Relaxed crystal structures

NaHgCl3 (Pnma), relaxed in r2SCAN+rVV10:
{"group": "Pnma", "cell": {"a": 8.214, "b": 4.066, "c": 15.495}, "sites": [["Na", "4c", 0.1286, 0.25, 0.0985], ["Hg", "4c", 0.154, 0.25, 0.4059], ["Cl", "4c", 0.1111, 0.25, 0.915], ["Cl", "4c", 0.1478, 0.25, 0.5628], ["Cl", "4c", 0.5412, 0.25, 0.2327]]}

KCdF3 (Pnma), relaxed in r2SCAN+rVV10:
{"group": "Pnma", "cell": {"a": 6.183, "b": 3.511, "c": 13.706}, "sites": [["K", "4c", 0.3535, 0.25, 0.8022], ["Cd", "4c", 0.234, 0.25, 0.0429], ["F", "4c", 0.3319, 0.25, 0.1946], ["F", "4c", 0.1349, 0.25, 0.4563], ["F", "4c", -0.0111, 0.25, 0.9142]]}

GaAlO3 (Pnma), relaxed in r2SCAN+rVV10:
{"group": "Pnma", "cell": {"a": 5.698, "b": 2.981, "c": 11.687}, "sites": [["Al", "4c", 0.3744, 0.25, 0.1595], ["Ga", "4c", 0.1413, 0.25, 0.9069], ["O", "4c", 0.6446, 0.25, 0.087], ["O", "4c", 0.1062, 0.25, 0.0797], ["O", "4c", 0.1272, 0.25, 0.74]]}

Ga2O3 (Pnma), relaxed in r2SCAN+rVV10:
{"group": "Pnma", "cell": {"a": 5.803, "b": 3.033, "c": 11.816}, "sites": [["Ga", "4c", 0.3762, 0.25, 0.1582], ["Ga", "4c", 0.1407, 0.25, 0.909], ["O", "4c", 0.6515, 0.25, 0.0823], ["O", "4c", 0.1, 0.25, 0.078], ["O", "4c", 0.1251, 0.25, 0.7458]]}

InAlO3 (Pnma), relaxed in r2SCAN+rVV10:
{"group": "Pnma", "cell": {"a": 5.907, "b": 3.158, "c": 12.505}, "sites": [["Al", "4c", 0.3605, 0.25, 0.1603], ["In", "4c", 0.1504, 0.25, 0.9029], ["O", "4c", 0.6186, 0.25, 0.0921], ["O", "4c", 0.1078, 0.25, 0.0818], ["O", "4c", 0.1456, 0.25, 0.7291]]}

YGaO3 (Pnma), relaxed in r2SCAN+rVV10:
{"group": "Pnma", "cell": {"a": 11.573, "b": 3.493, "c": 6.056}, "sites": [["Y", "4c", 0.0187, 0.25, 0.2479], ["Ga", "4c", 0.2479, 0.25, 0.5859], ["O", "4c", 0.2334, 0.25, 0.2531], ["O", "4c", 0.4097, 0.25, 0.5615], ["O", "4c", 0.086, 0.25, 0.6022]]}

MgGeO3 (Pnma), relaxed in r2SCAN+rVV10:
{"group": "Pnma", "cell": {"a": 5.785, "b": 3.024, "c": 12.243}, "sites": [["Ge", "4c", 0.3698, 0.25, 0.1536], ["Mg", "4c", 0.1385, 0.25, 0.9092], ["O", "4c", 0.6338, 0.25, 0.0906], ["O", "4c", 0.1108, 0.25, 0.0811], ["O", "4c", 0.1396, 0.25, 0.7353]]}

ZnSiO3 (Pnma), relaxed in r2SCAN+rVV10:
{"group": "Pnma", "cell": {"a": 5.574, "b": 2.878, "c": 12.756}, "sites": [["Si", "4c", 0.3528, 0.25, 0.1565], ["Zn", "4c", 0.1554, 0.25, 0.9155], ["O", "4c", 0.606, 0.25, 0.0975], ["O", "4c", 0.1145, 0.25, 0.0825], ["O", "4c", 0.1598, 0.25, 0.7246]]}

LaInO3 (Pnma), relaxed in r2SCAN+rVV10:
{"group": "Pnma", "cell": {"a": 6.688, "b": 3.429, "c": 11.589}, "sites": [["La", "4c", 0.4057, 0.25, 0.8298], ["In", "4c", 0.1608, 0.25, 0.0609], ["O", "4c", 0.3193, 0.25, 0.2156], ["O", "4c", 0.1634, 0.25, 0.4825], ["O", "4c", 0.0208, 0.25, 0.8895]]}

LiInOF2 (Pnma), relaxed in r2SCAN+rVV10:
{"group": "Pnma", "cell": {"a": 5.993, "b": 3.291, "c": 12.521}, "sites": [["Li", "4c", 0.3622, 0.25, 0.1649], ["In", "4c", 0.1139, 0.25, 0.9063], ["F", "4c", 0.6427, 0.25, 0.0987], ["O", "4c", 0.1054, 0.25, 0.0788], ["F", "4c", 0.139, 0.25, 0.7399]]}

InBO3 (Cmcm), relaxed in r2SCAN+rVV10:
{"group": "Cmcm", "cell": {"a": 3.331, "b": 8.526, "c": 7.643}, "sites": [["In", "4a", 0, 0, 0], ["B", "4c", 0, 0.2814, 0.25], ["O", "4c", 0, 0.1213, 0.25], ["O", "8f", 0, 0.3617, 0.0933]]}

ScGaO3 (Pnma), relaxed in r2SCAN+rVV10:
{"group": "Pnma", "cell": {"a": 5.94, "b": 3.162, "c": 12.417}, "sites": [["Ga", "4c", 0.3653, 0.25, 0.1591], ["Sc", "4c", 0.1476, 0.25, 0.9058], ["O", "4c", 0.6361, 0.25, 0.0888], ["O", "4c", 0.1019, 0.25, 0.0791], ["O", "4c", 0.1378, 0.25, 0.738]]}
